Relaxed point defects in BiTa2O6F (Imma)

Each is one defect in a periodic cell, named by the atoms that it adds and removes. Nearby atoms may have rearranged, and its site needn't be the most stable one. Unless it was free, the lattice is the bulk crystal's, which may come from another functional.

One F vacancy (Bi8F7O48Ta16, charge +1), loosely relaxed in r2SCAN:
79
Lattice="-7.3048 7.5104 0 -7.3048 -7.5104 0 -7.3048 0 10.4229" pbc="T T T"
Ta -10.872 -3.725 0.02
Bi -7.039 -3.741 0.022
Ta -3.653 -3.729 0.024
Ta -3.678 0.025 0.002
Bi -0.297 -0.025 0.053
O -10.957 -1.865 0.543
O -3.674 -1.867 0.557
F -7.368 -1.645 1.072
F -7.271 5.374 1.074
O -5.242 -4.217 1.234
O -9.393 0.474 1.196
O -2.098 0.456 1.238
O -5.209 3.295 1.198
O -5.031 0.489 1.286
O -9.656 3.271 1.339
O -9.581 -4.22 1.352
O -12.278 0.479 1.37
O -7.316 1.898 1.815
O -7.31 -5.665 1.85
Ta -9.129 -5.586 2.626
Ta -12.784 1.831 2.626
Ta -5.493 1.813 2.599
Ta -9.131 1.941 2.604
O -10.969 -5.667 3.336
O -10.96 1.904 3.383
O -6.002 0.475 3.848
O -8.646 -4.251 3.895
O -13.264 0.485 3.892
O -8.619 3.272 3.86
O -13.047 -4.24 3.981
F -10.967 -1.873 4.012
O -16.161 0.471 4.001
O -8.878 0.472 3.98
O -13.064 3.281 4
F -10.952 5.632 4.027
O -14.605 -1.883 4.655
O -7.319 -1.886 4.66
Ta -7.339 -3.763 5.231
Bi -11.241 -3.746 5.214
Bi -17.966 0.005 5.212
Ta -14.579 -0.012 5.213
Bi -10.677 -0.004 5.219
Ta -7.308 -0.007 5.193
Bi -11.257 3.741 5.206
Ta -7.316 3.743 5.2
O -14.61 1.869 5.794
O -7.311 1.87 5.755
F -10.908 -5.626 6.406
O -13.046 -3.287 6.429
O -16.165 -0.485 6.435
O -8.867 -0.48 6.439
F -10.978 1.874 6.42
O -13.055 4.234 6.438
O -5.975 -0.479 6.535
O -15.906 -3.276 6.567
O -8.611 -3.278 6.583
O -13.281 -0.492 6.553
O -10.954 -1.903 7.016
O -10.952 5.627 7.102
Ta -16.418 -1.945 7.81
Ta -9.135 -1.929 7.832
Ta -12.775 -1.836 7.813
Ta -12.792 5.706 7.794
O -14.607 -1.773 8.615
O -14.601 5.539 8.615
O -12.192 -0.48 9.018
O -16.835 -3.278 9.133
O -9.682 -3.269 9.073
O -19.659 -0.469 9.106
O -12.569 -3.282 9.212
O -16.753 -0.456 9.182
O -9.354 -0.476 9.22
O -12.449 4.223 9.181
F -14.615 -5.649 9.337
O -18.286 1.889 9.874
O -10.938 1.892 9.886
Bi -14.995 0.074 10.343
Bi -14.21 3.68 10.321
Ta -18.341 0.027 10.409

One F vacancy (Bi8F7O48Ta16, charge -1), loosely relaxed in r2SCAN:
79
Lattice="-7.3048 7.5104 0 -7.3048 -7.5104 0 -7.3048 0 10.4229" pbc="T T T"
Ta -10.99 0.034 -0.001
Ta -3.804 0.029 0.001
Bi -7.471 0.325 0.049
Ta -10.931 3.778 -0.001
Bi -0.361 -0.08 0.188
O -3.702 -1.862 0.545
O -10.98 -1.867 0.556
O -5.228 -4.274 1.159
F -7.072 -1.997 1.209
O -12.408 0.47 1.229
O -9.468 0.532 1.237
O -5.197 0.517 1.236
O -5.248 3.241 1.19
O -2.255 0.491 1.267
O -9.688 -4.223 1.357
O -9.656 3.287 1.364
F -7.559 5.714 1.456
O -7.387 -5.712 1.822
O -7.376 1.871 1.939
Ta -9.154 -5.556 2.6
Ta -12.812 1.84 2.571
Ta -9.187 1.942 2.647
Ta -5.484 1.887 2.658
O -11 -5.695 3.372
O -11.033 1.823 3.364
O -13.319 0.465 3.825
O -13.318 3.259 3.796
O -5.978 0.468 3.86
O -5.952 3.295 3.86
O -8.855 -4.244 4.014
O -16.18 0.485 3.984
O -8.889 0.483 4.014
O -8.835 3.27 4.023
F -10.57 5.61 4.028
F -10.581 -1.888 4.059
O -14.618 -1.882 4.684
O -7.328 -1.885 4.665
Ta -14.523 -3.753 5.248
Bi -17.985 0.003 5.187
Ta -14.595 -0.001 5.176
Bi -10.678 0.016 5.225
Ta -7.27 -0.007 5.204
Ta -14.509 3.751 5.205
Bi -10.649 -3.724 5.333
Bi -10.658 3.802 5.345
O -14.608 1.873 5.769
O -7.294 1.871 5.763
F -10.571 -5.655 6.449
O -16.188 -0.468 6.412
O -8.871 -0.464 6.432
O -8.803 4.233 6.446
O -13.134 -3.303 6.487
O -8.803 -3.273 6.454
O -13.264 -0.467 6.518
O -5.95 -0.496 6.509
F -10.581 1.869 6.482
O -13.151 4.196 6.474
O -10.962 5.575 6.94
O -10.965 -1.89 7.021
Ta -12.784 -1.839 7.763
Ta -12.77 5.649 7.789
Ta -9.116 -1.853 7.869
Ta -16.45 -1.827 7.874
O -14.636 -2.027 8.441
O -14.622 5.689 8.48
O -17.016 -3.231 9.045
O -19.467 -0.524 8.989
O -9.592 -3.269 9.091
O -12.413 -0.46 9.08
O -12.48 -3.254 9.178
O -9.514 -0.487 9.2
O -16.698 -0.432 9.172
O -12.551 4.201 9.167
F -14.492 -5.747 9.314
O -18.243 1.897 9.846
O -10.981 1.889 9.854
Bi -14.32 -3.706 10.342
Bi -14.402 3.509 10.351
Ta -10.99 3.786 10.414

One O vacancy (Bi8F8O47Ta16, charge +2), loosely relaxed in r2SCAN:
79
Lattice="-7.3048 7.5104 0 -7.3048 -7.5104 0 -7.3048 0 10.4229" pbc="T T T"
Ta -10.971 -0.01 0.026
Bi -7.562 0 0.039
Ta -10.974 3.75 0.022
Bi -7.567 3.738 0.046
O -10.937 -1.887 0.543
O -3.631 -1.885 0.539
O -9.363 -4.24 1.221
F -7.707 -1.901 1.198
O -9.379 0.47 1.238
O -2.055 0.47 1.221
O -9.385 3.272 1.236
F -7.7 5.642 1.195
O -4.95 0.458 1.349
O -4.965 3.281 1.343
O -12.226 0.452 1.433
O -12.252 3.293 1.411
O -7.222 -5.644 1.803
O -7.243 1.875 1.85
Ta -5.45 1.865 2.542
Ta -9.1 -5.645 2.617
Ta -12.769 1.873 2.566
Ta -9.144 1.871 2.648
O -10.866 -5.623 3.359
O -10.908 1.883 3.441
O -8.51 -4.307 3.906
O -15.853 0.523 3.916
O -8.622 0.533 3.934
O -8.608 3.218 3.924
O -13.047 -4.295 4.037
F -11.464 -1.819 4.049
O -5.738 0.539 4.046
O -13.095 0.56 4.106
O -13.073 3.216 4.089
F -11.438 5.6 4.058
O -14.603 -2.031 4.374
O -7.3 -1.722 4.37
Ta -7.284 -3.386 5.019
Ta -14.601 -0.371 5.031
Bi -11.247 -3.741 5.177
Bi -3.943 -0.003 5.214
Bi -11.232 3.725 5.245
Bi -11.245 0.025 5.27
Ta -7.323 0.109 5.272
Ta -7.317 3.642 5.261
O -7.299 1.878 5.947
F -11.392 -5.616 6.378
O -13.037 -3.235 6.381
O -13.088 -0.544 6.367
O -5.74 -0.519 6.396
O -13.076 4.3 6.358
O -8.492 -3.298 6.509
O -15.821 -0.463 6.511
F -11.543 1.883 6.458
O -15.84 -3.203 6.565
O -8.553 -0.555 6.561
O -10.862 -1.906 7.03
O -10.864 5.661 7.036
Ta -9.098 -1.955 7.799
Ta -16.4 -1.823 7.806
Ta -12.746 -1.894 7.878
Ta -12.746 5.633 7.884
O -14.519 -1.834 8.62
O -14.521 5.595 8.616
O -12.195 -0.467 9.012
O -12.21 4.205 9.017
O -12.271 -3.301 9.072
O -19.57 -0.472 9.079
F -15.061 -5.639 9.215
O -16.669 -3.235 9.202
O -16.68 -0.453 9.219
O -9.363 -0.537 9.199
F -14.964 1.872 9.243
O -16.683 4.193 9.209
O -18.268 1.869 9.919
O -10.898 1.869 9.89
Bi -14.872 -3.762 10.398
Ta -10.951 -0.009 10.413
Bi -7.57 -0.014 10.386
Ta -10.959 3.747 10.419

One Ta vacancy (Bi8F8O48Ta15, charge -5), loosely relaxed in r2SCAN:
79
Lattice="-7.3048 7.5104 0 -7.3048 -7.5104 0 -7.3048 0 10.4229" pbc="T T T"
Ta -3.812 -3.786 0.061
Ta -11.1 -0.05 0.119
Ta -3.676 -0.041 0.051
Bi -7.188 -3.874 0.33
Bi -14.461 0.103 0.358
O -10.921 -1.931 0.584
O -3.601 -1.892 0.592
O -5.265 -3.965 1.211
O -9.481 3.269 1.213
O -9.51 -4.221 1.292
F -7.559 -1.858 1.335
O -12.549 0.178 1.266
O -2.2 0.434 1.335
O -9.493 0.454 1.263
O -5.057 0.458 1.305
O -5.077 3.247 1.27
F -7.541 5.562 1.296
O -7.365 -5.637 1.72
O -7.33 1.843 1.844
Ta -9.135 -5.62 2.575
Ta -5.488 1.87 2.594
Ta -9.149 1.919 2.662
O -10.948 -5.673 3.331
O -10.906 1.919 3.502
O -13.178 -4.237 3.889
F -10.729 -1.912 3.944
O -8.781 0.479 3.931
O -5.921 0.484 3.902
O -8.683 3.319 3.866
O -13.091 3.567 3.907
F -10.737 5.698 3.914
O -8.809 -4.215 3.972
O -12.971 0.221 4.002
O -16.066 0.489 3.989
O -14.633 -1.868 4.616
O -7.377 -1.833 4.636
Bi -11.037 0.14 4.894
Bi -11.238 3.68 4.884
Ta -7.217 -3.718 5.101
Ta -14.43 0.023 5.131
Ta -14.54 -3.72 5.179
Ta -7.261 0.036 5.216
Bi -10.64 -3.669 5.345
Bi -17.839 -0.032 5.281
O -14.515 1.906 5.658
O -7.313 1.904 5.759
F -11.276 1.91 6.292
O -8.785 -3.25 6.441
O -16.066 -0.49 6.446
F -10.595 -5.622 6.474
O -15.948 -3.282 6.525
O -13.135 -3.246 6.458
O -5.913 -0.486 6.516
O -8.722 -0.426 6.525
O -13.147 4.248 6.455
O -13.217 -0.458 6.564
O -10.933 -1.949 7.044
O -10.931 5.713 7.051
Ta -16.419 -1.996 7.822
Ta -12.785 -1.869 7.824
Ta -9.124 -1.739 7.827
Ta -12.767 5.635 7.804
O -14.608 5.518 8.542
O -14.603 -1.821 8.597
O -16.861 -3.315 9.105
O -12.344 -3.307 9.066
O -19.662 -0.504 9.112
O -12.3 -0.523 9.118
O -12.353 4.222 9.09
O -16.777 -0.518 9.222
O -9.52 -0.461 9.151
F -14.996 1.849 9.193
O -16.792 4.249 9.186
F -14.307 -5.653 9.357
O -10.92 1.847 9.878
O -18.355 1.844 9.983
Bi -15.001 3.795 10.332
Bi -15.007 -0.05 10.416
Ta -11.013 3.713 10.403

One Bi vacancy (Bi7F8O48Ta16, charge -3), loosely relaxed in r2SCAN:
79
Lattice="-7.3048 7.5104 0 -7.3048 -7.5104 0 -7.3048 0 10.4229" pbc="T T T"
Bi -7.264 0.034 0.049
Ta -10.863 -0.132 0.074
Ta -3.754 -0.129 0.068
Bi -7.043 4.062 0.081
O -10.902 -1.944 0.592
O -3.725 -1.945 0.562
O -5.23 -4.334 1.149
F -7.127 -1.952 1.064
F -6.855 5.867 1.089
O -5.269 0.5 1.248
O -5.221 3.315 1.217
O -9.628 -4.301 1.285
O -9.391 0.472 1.284
O -12.135 0.48 1.41
O -2.488 0.459 1.421
O -9.714 3.286 1.362
O -7.357 1.966 1.924
O -7.347 -5.575 1.981
Ta -9.163 -5.684 2.544
Ta -12.785 1.776 2.577
Ta -5.496 1.935 2.644
Ta -9.158 1.952 2.6
O -11.007 -5.55 3.426
O -11.004 1.882 3.472
O -13.281 0.467 3.903
O -5.96 0.505 3.882
O -8.788 3.299 3.931
O -5.97 3.313 3.876
O -8.823 -4.226 3.981
F -10.61 -1.842 3.968
O -16.196 0.487 4.038
O -8.875 0.491 4.004
O -13.106 3.309 3.95
F -10.869 5.668 4.004
O -7.297 -1.858 4.653
O -14.645 -1.838 4.663
Bi -10.653 -3.73 5.193
Ta -14.587 0.009 5.237
Bi -10.679 0.043 5.182
Ta -7.276 0.034 5.2
Ta -14.575 3.773 5.197
Bi -11.157 3.787 5.216
Ta -7.347 3.776 5.209
Bi -17.998 0.017 5.269
O -14.611 1.91 5.77
O -7.34 1.891 5.76
F -10.62 -5.588 6.449
O -8.831 -3.238 6.4
O -8.883 -0.443 6.414
F -10.868 1.912 6.435
O -13.099 4.237 6.447
O -8.819 4.249 6.439
O -13.245 -3.275 6.494
O -16.188 -0.451 6.452
O -13.3 -0.468 6.585
O -5.983 -0.424 6.551
O -11.01 5.652 6.936
O -11.011 -1.907 6.985
Ta -16.459 -1.928 7.826
Ta -12.806 -1.914 7.783
Ta -12.789 5.758 7.848
Ta -9.164 -1.805 7.868
O -14.655 5.583 8.444
O -14.666 -2.06 8.469
O -17.069 -3.32 8.982
O -9.63 -3.259 9.06
O -19.43 -0.514 9.053
O -9.792 -0.502 9.054
O -12.504 -3.359 9.154
O -12.602 -0.557 9.236
O -16.668 -0.536 9.207
O -12.551 4.293 9.227
F -14.211 -5.847 9.313
F -14.426 1.968 9.367
O -18.18 1.818 9.835
O -11.047 1.825 9.858
Bi -14.34 -4.034 10.321
Ta -18.247 3.625 10.322
Ta -10.969 3.631 10.375

One interstitial F atom (Bi8F9O48Ta16, charge +1), loosely relaxed in r2SCAN:
81
Lattice="-7.3048 7.5104 0 -7.3048 -7.5104 0 -7.3048 0 10.4229" pbc="T T T"
Bi -7.584 3.828 0.02
Ta -10.828 -0.075 0.097
Ta -3.543 -0.077 0.084
Bi -14.283 0.051 0.181
Bi -6.989 -0.003 0.304
O -10.913 -1.909 0.574
O -3.598 -1.909 0.584
O -9.374 -4.261 1.165
O -9.365 3.261 1.211
F -7.29 -2.019 1.272
O -9.43 0.444 1.306
O -12.386 0.468 1.314
O -5.077 0.455 1.348
O -2.122 0.464 1.257
F -7.363 5.662 1.318
O -12.249 3.303 1.373
O -4.976 3.309 1.37
O -7.213 -5.672 1.789
O -7.218 1.81 1.913
Ta -9.101 -5.634 2.587
Ta -9.115 1.876 2.636
Ta -12.752 1.982 2.62
Ta -5.425 1.984 2.651
O -10.871 -5.669 3.361
O -10.913 1.817 3.361
O -8.532 -4.242 3.797
O -15.849 0.501 3.835
O -8.629 0.52 3.93
O -8.619 3.254 3.883
O -13.056 0.517 4.029
O -13.076 -4.252 4.068
F -11.393 -1.867 4.08
O -5.731 0.537 4.065
O -13.078 3.263 4.051
F -11.385 5.64 4.102
O -14.591 -1.948 4.554
O -7.289 -1.781 4.551
Ta -7.38 -3.524 5.127
Ta -14.615 -0.197 5.092
Bi -11.238 0.045 5.211
Bi -3.941 0.042 5.244
Ta -7.323 0.09 5.25
Ta -7.408 3.706 5.297
Bi -11.276 -3.686 5.378
Bi -11.256 3.816 5.383
O -14.692 1.889 5.821
O -7.315 1.892 5.896
O -8.728 -3.243 6.443
O -13.065 -0.479 6.417
O -13.144 4.289 6.43
F -11.402 -5.622 6.487
O -13.14 -3.231 6.463
O -15.922 -0.506 6.485
O -5.743 -0.471 6.452
F -11.41 1.879 6.479
O -8.77 4.24 6.495
O -8.602 -0.498 6.556
O -10.955 -1.91 7.025
O -10.956 5.612 7.042
F -14.585 1.875 7.255
Ta -16.446 -1.798 7.8
Ta -9.144 -1.844 7.804
Ta -12.789 -1.811 7.906
Ta -12.801 5.68 7.907
O -14.597 -1.967 8.536
O -14.598 5.602 8.58
O -12.256 -3.256 9.065
O -16.893 -0.474 9.087
O -9.661 -0.502 9.054
O -12.296 4.235 9.067
F -14.678 -5.719 9.24
O -16.74 -3.279 9.17
O -19.743 -0.48 9.239
O -16.691 4.211 9.192
O -12.495 -0.477 9.269
F -14.582 1.83 9.538
O -18.258 1.85 9.912
O -10.98 1.846 9.905
Bi -14.907 -3.763 10.315
Ta -18.272 3.684 10.379
Ta -10.992 3.679 10.373

One interstitial F atom (Bi8F9O48Ta16, charge -1), loosely relaxed in r2SCAN:
81
Lattice="-7.3048 7.5104 0 -7.3048 -7.5104 0 -7.3048 0 10.4229" pbc="T T T"
Bi -7.641 3.695 0.022
Ta -10.948 -0.214 0.116
Ta -3.696 -0.22 0.128
Bi -0.304 -0.081 0.149
O -10.927 -2.035 0.583
O -3.694 -2.04 0.594
O -9.339 -4.357 1.118
F -7.666 -1.963 1.147
O -9.47 3.157 1.143
O -5.156 -4.335 1.16
O -9.332 0.403 1.284
O -2.127 0.384 1.323
O -4.911 3.124 1.315
F -7.716 5.527 1.327
O -12.201 0.376 1.463
O -4.991 0.375 1.464
O -7.24 2.191 1.635
O -7.251 -5.801 1.881
Ta -12.736 1.846 2.565
Ta -5.538 1.787 2.611
Ta -9.125 -5.655 2.675
Ta -9.026 1.804 2.661
F -7.292 0.487 3.052
O -10.877 2.144 3.173
O -10.915 -5.45 3.293
O -8.545 3.353 3.726
O -8.577 -4.153 3.769
O -13.064 -4.113 3.868
O -13.056 3.386 3.88
F -11.181 -1.642 3.997
O -16.02 0.587 4.044
O -12.963 0.629 4.137
F -11.214 5.944 4.091
O -9.173 0.654 4.303
O -5.45 0.699 4.314
O -14.591 -1.698 4.607
O -7.305 -1.713 4.589
Bi -11.236 -3.663 4.981
Ta -14.614 -3.536 5.046
Bi -11.223 3.894 4.979
Ta -7.315 -3.565 5.095
Ta -7.302 0.175 5.251
Bi -11.06 0.111 5.384
Ta -14.581 0.193 5.357
Bi -11.122 -7.378 5.558
O -7.285 2.016 5.661
O -14.575 2.046 5.772
O -13 -3.145 6.279
F -11.184 2.139 6.348
O -12.995 4.363 6.287
F -11.206 -5.328 6.471
O -15.882 -3.203 6.475
O -8.588 -3.173 6.489
O -5.805 -0.413 6.535
O -13.159 -0.414 6.589
O -8.538 -0.413 6.646
O -15.892 -0.423 6.659
O -10.88 -1.765 7.093
O -10.88 5.696 7.079
Ta -16.396 -1.926 7.787
Ta -12.748 -1.898 7.828
Ta -9.08 -1.875 7.808
Ta -12.77 5.59 7.871
O -14.538 -1.916 8.634
O -14.54 5.611 8.618
O -12.3 -3.388 8.972
O -12.236 4.138 8.999
O -16.694 -3.359 9.145
O -19.53 -0.591 9.146
O -16.784 4.19 9.131
O -12.3 -0.574 9.175
F -15.018 1.816 9.201
F -14.963 -5.787 9.257
O -16.668 -0.574 9.289
O -9.39 -0.583 9.338
O -18.261 1.708 9.857
O -10.951 1.703 9.867
Ta -18.33 3.532 10.315
Bi -14.859 -3.83 10.354
Bi -14.854 -0.066 10.381
Ta -10.977 3.525 10.358

One interstitial O atom (Bi8F8O49Ta16, charge -2), loosely relaxed in r2SCAN:
81
Lattice="-7.3048 7.5104 0 -7.3048 -7.5104 0 -7.3048 0 10.4229" pbc="T T T"
Bi -7.564 0 0.015
Ta -10.958 -0.205 0.108
Ta -3.693 -0.209 0.135
Bi -0.292 -0.077 0.143
O -10.942 -2.027 0.588
O -3.676 -2.032 0.603
O -9.375 -4.345 1.143
O -9.436 3.163 1.129
O -5.126 -4.33 1.174
F -7.654 -1.938 1.175
O -9.362 0.388 1.292
O -2.114 0.385 1.326
O -4.985 3.15 1.301
F -7.668 5.509 1.286
O -12.225 0.376 1.448
O -7.24 2.082 1.412
O -4.98 0.361 1.473
O -7.253 -5.763 1.898
Ta -8.954 1.802 2.65
Ta -5.596 1.755 2.623
Ta -12.711 1.855 2.567
Ta -9.128 -5.655 2.691
O -7.288 0.786 3.188
O -10.868 2.114 3.201
O -10.93 -5.453 3.27
O -8.53 3.368 3.709
O -8.596 -4.153 3.796
O -13.083 -4.147 3.875
O -13.048 3.382 3.888
F -11.17 -1.692 3.962
O -16.041 0.58 4.06
O -12.98 0.611 4.125
F -11.142 5.894 4.113
O -9.214 0.627 4.315
O -5.386 0.652 4.331
O -14.593 -1.709 4.617
O -7.292 -1.717 4.581
Bi -11.255 -3.696 4.976
Bi -11.204 3.836 4.992
Ta -14.63 -3.541 5.078
Ta -7.305 -3.548 5.096
Ta -7.285 0.229 5.166
Bi -11.036 0.072 5.352
Ta -14.573 0.194 5.363
Bi -18.387 0.1 5.576
O -7.283 2.029 5.731
O -14.569 2.04 5.769
O -13.011 -3.156 6.281
O -12.981 4.347 6.296
F -11.186 2.083 6.362
F -11.186 -5.35 6.476
O -15.942 -3.208 6.46
O -8.545 -3.171 6.515
O -5.803 -0.425 6.521
O -13.186 -0.425 6.61
O -8.58 -0.414 6.593
O -15.896 -0.434 6.665
O -10.887 -1.794 7.075
O -10.88 5.702 7.117
Ta -16.387 -1.921 7.815
Ta -12.743 -1.906 7.839
Ta -9.077 -1.824 7.776
Ta -12.78 5.615 7.847
O -14.538 -1.966 8.616
O -14.546 5.655 8.609
O -12.284 -3.388 8.983
O -12.269 4.151 9.01
O -19.545 -0.575 9.146
F -15.051 1.794 9.118
O -16.79 4.208 9.115
O -16.712 -3.357 9.163
O -12.281 -0.581 9.171
F -14.95 -5.765 9.268
O -16.673 -0.573 9.296
O -9.383 -0.562 9.333
O -18.252 1.714 9.859
O -10.964 1.712 9.884
Ta -18.299 3.545 10.318
Bi -14.894 -3.811 10.389
Ta -11.03 3.539 10.383
Bi -14.922 3.686 10.357

One interstitial Ta atom (Bi8F8O48Ta17, charge +5), loosely relaxed in r2SCAN:
81
Lattice="-7.3048 7.5104 0 -7.3048 -7.5104 0 -7.3048 0 10.4229" pbc="T T T"
Ta -10.953 -3.603 0.084
Ta -10.844 3.859 0.077
Bi -6.987 -3.762 0.234
Bi -7.003 0.009 0.157
Bi -7.061 3.741 0.164
O -3.483 -1.818 0.497
O -10.945 -1.798 0.569
O -9.526 0.442 1.184
O -12.513 0.509 1.196
F -6.891 5.68 1.237
O -5.088 -4.192 1.343
O -9.533 -4.142 1.279
O -5.116 0.467 1.269
O -2.25 0.612 1.267
O -5.2 3.315 1.297
O -9.542 3.186 1.36
F -7.183 -1.851 1.485
O -7.276 -5.547 1.917
O -7.272 1.841 1.893
Ta -9.131 -5.55 2.518
Ta -9.117 1.707 2.53
Ta -12.705 1.823 2.627
Ta -5.382 1.863 2.628
O -10.925 -5.422 3.386
O -10.924 1.655 3.382
O -8.553 -3.829 3.747
O -8.537 0.028 3.681
O -13.204 -4.27 4.018
F -10.764 -1.908 4.015
O -13.216 0.445 3.993
O -16.152 0.604 3.964
O -5.801 0.562 4.024
O -8.826 3.055 4.026
F -10.633 5.579 4.013
O -13.085 3.125 4.08
Ta -8.728 -1.89 4.259
O -14.693 -1.926 4.51
O -6.942 -1.906 4.576
Ta -14.782 -0.119 5.122
Bi -10.737 3.714 5.184
Ta -7.405 3.796 5.162
Bi -18.168 -0.127 5.279
Bi -11.405 -3.89 5.443
Ta -7.111 0.232 5.387
Ta -14.458 3.442 5.361
Bi -11.479 0.069 5.452
O -14.734 1.74 5.918
O -8.888 -3.081 6.039
O -8.845 -0.677 6
O -7.369 1.93 5.958
O -16.237 -0.57 6.339
O -8.893 4.225 6.381
F -11.131 -5.717 6.528
O -13.281 -3.307 6.521
O -13.316 -0.524 6.488
F -11.265 1.906 6.537
O -5.829 -0.419 6.57
O -13.375 4.148 6.699
O -11.085 5.556 6.913
O -11.114 -1.895 7.005
Ta -9.216 -1.891 7.767
Ta -16.519 -1.93 7.85
Ta -12.87 -1.906 7.946
Ta -12.814 5.586 7.875
O -14.716 5.771 8.411
O -14.719 -1.895 8.545
O -9.712 -0.4 8.837
O -17.078 -0.46 8.907
O -17.068 -3.278 9.023
O -9.617 -3.28 8.967
O -19.86 -0.478 9.21
O -12.515 -0.479 9.222
O -12.496 -3.224 9.305
O -12.591 4.304 9.307
F -14.216 -5.55 9.368
F -14.22 1.868 9.404
O -11.013 1.947 9.89
O -18.277 1.952 9.866
Ta -18.252 0.126 10.297
Ta -10.88 0.144 10.306
Bi -21.646 0.001 10.413

One interstitial Bi atom (Bi9F8O48Ta16, charge +3), relaxed in r2SCAN:
81
Lattice="-7.3048 7.5104 0 -7.3048 -7.5104 0 -7.3048 0 10.4229" pbc="T T T"
Ta -11.007 -0.07 0.008
Ta -3.654 -0.084 0.019
Bi -7.542 -3.702 0.179
Bi -0.235 -0.076 0.182
O -10.937 -1.929 0.51
O -3.625 -1.909 0.503
O -9.402 3.242 1.129
O -9.396 -4.238 1.212
O -2.084 0.449 1.236
O -9.408 0.467 1.164
O -5.053 -4.22 1.26
F -7.7 -1.835 1.269
O -12.345 0.427 1.309
O -4.937 0.469 1.344
O -4.979 3.251 1.291
F -7.698 5.552 1.251
O -7.278 -5.638 1.77
O -7.254 1.845 1.754
Ta -12.795 1.881 2.507
Ta -5.483 1.875 2.515
Ta -9.176 -5.635 2.642
Ta -9.131 1.878 2.578
O -10.925 1.886 3.264
O -10.934 -5.619 3.387
O -8.604 -4.252 3.842
O -8.645 0.485 3.823
O -8.612 3.275 3.791
F -11.481 -1.948 3.906
O -15.93 0.508 3.87
O -13.102 0.507 3.948
O -13.096 3.269 3.928
F -11.473 5.743 3.921
O -13.096 -4.28 3.996
O -5.791 0.54 4.019
O -14.685 -1.856 4.62
O -7.371 -1.875 4.613
Bi -11.294 -0.099 5.025
Bi -11.289 3.882 5.018
Ta -7.329 -0.08 5.099
Ta -7.326 3.857 5.094
Bi -11.274 -3.774 5.223
Ta -7.341 -3.79 5.208
Ta -14.654 0.057 5.229
Bi -3.965 0.039 5.259
O -14.616 1.891 5.812
O -7.465 1.887 5.901
O -13.023 -0.475 6.337
F -10.904 1.894 6.288
O -13.016 4.247 6.318
F -11.473 -5.611 6.436
O -13.072 -3.224 6.352
O -5.769 -0.511 6.377
O -8.592 -3.224 6.544
O -15.904 -0.508 6.568
O -8.622 -0.329 6.618
O -8.629 4.1 6.593
O -10.87 5.635 6.949
O -10.869 -1.868 6.951
Bi -8.908 1.878 7.52
Ta -16.435 -1.873 7.794
Ta -12.766 -1.851 7.816
Ta -9.133 -1.886 7.792
Ta -12.769 5.612 7.815
O -14.532 -1.85 8.547
O -14.533 5.58 8.556
O -12.231 -3.278 8.973
O -19.537 -0.517 9.013
O -12.202 -0.472 9.012
O -12.198 4.192 8.972
F -14.656 -5.648 9.205
O -16.623 -3.38 9.155
O -16.711 -0.557 9.205
O -9.312 -0.415 9.184
F -15.117 1.853 9.177
O -16.714 4.265 9.171
O -18.271 1.832 9.84
O -10.845 1.845 9.792
Ta -11.008 -3.844 10.339
Bi -14.912 0.013 10.39
Bi -14.909 3.718 10.359
Ta -10.969 3.696 10.37

One interstitial Bi atom (Bi9F8O48Ta16, charge +4, atomic moments summing to 0.8 μB), loosely relaxed in r2SCAN:
81
Lattice="-7.3048 7.5104 0 -7.3048 -7.5104 0 -7.3048 0 10.4229" pbc="T T T"
Ta -3.699 -3.709 0.027
Ta -3.524 -0.084 0.1
Bi -6.904 0.073 0.129
Bi -14.341 -0.023 0.305
O -10.781 -1.915 0.606
O -3.624 -1.906 0.679
O -9.336 -4.241 1.163
O -9.39 3.206 1.163
F -7.218 -1.991 1.335
O -12.385 0.398 1.34
O -9.503 0.417 1.306
O -5.073 0.526 1.289
O -2.136 0.488 1.288
F -7.351 5.488 1.251
O -12.227 3.215 1.39
O -4.861 3.332 1.351
O -7.217 1.867 1.818
O -7.208 -5.733 1.886
Ta -9.1 -5.627 2.618
Ta -9.11 1.901 2.593
Ta -5.443 2.028 2.632
Ta -12.728 1.926 2.7
Bi -8.871 -1.831 2.914
O -10.889 -5.662 3.363
O -10.87 1.819 3.411
O -8.622 -4.069 3.764
O -8.559 0.365 3.774
O -8.607 3.274 3.816
O -15.937 0.543 3.912
O -13.071 -4.181 4.035
O -5.753 0.568 4.022
O -13.117 3.255 4.035
F -11.464 5.657 4.017
F -10.858 -1.814 4.145
O -13.028 0.495 4.115
O -7.444 -1.852 4.526
O -14.621 -1.831 4.648
Bi -3.936 0.043 5.128
Ta -14.654 0.008 5.235
Ta -7.404 3.842 5.19
Ta -7.293 0.135 5.309
Ta -14.686 3.707 5.34
Bi -11.276 3.87 5.315
Bi -11.294 0.149 5.44
Bi -11.286 -3.75 5.493
O -14.683 1.905 5.819
O -7.375 1.921 5.788
O -5.764 -0.465 6.427
O -13.172 4.328 6.422
F -11.385 -5.669 6.502
O -13.175 -3.256 6.505
O -8.821 -3.294 6.486
O -8.659 -0.469 6.543
O -13.112 -0.446 6.538
O -8.787 4.244 6.458
O -15.945 -0.467 6.6
F -11.484 2.003 6.56
O -10.981 5.595 6.984
O -10.989 -1.912 7.093
Ta -16.48 -1.861 7.771
Ta -9.141 -1.832 7.795
Ta -12.836 -1.86 7.921
Ta -12.783 5.711 7.912
O -14.598 5.507 8.523
O -14.636 -1.933 8.597
O -16.704 -3.376 9.144
O -9.594 -0.534 9.135
O -12.236 4.261 9.054
O -12.364 -3.281 9.16
O -17.046 -0.647 9.151
F -14.527 1.766 9.229
O -16.76 4.24 9.209
F -14.733 -5.801 9.292
O -19.823 -0.467 9.271
O -12.443 -0.512 9.278
O -10.963 1.779 9.797
O -18.24 1.906 9.804
Bi -14.846 -3.844 10.223
Ta -10.951 3.553 10.282
Bi -14.908 3.745 10.308
Ta -18.217 0.163 10.415
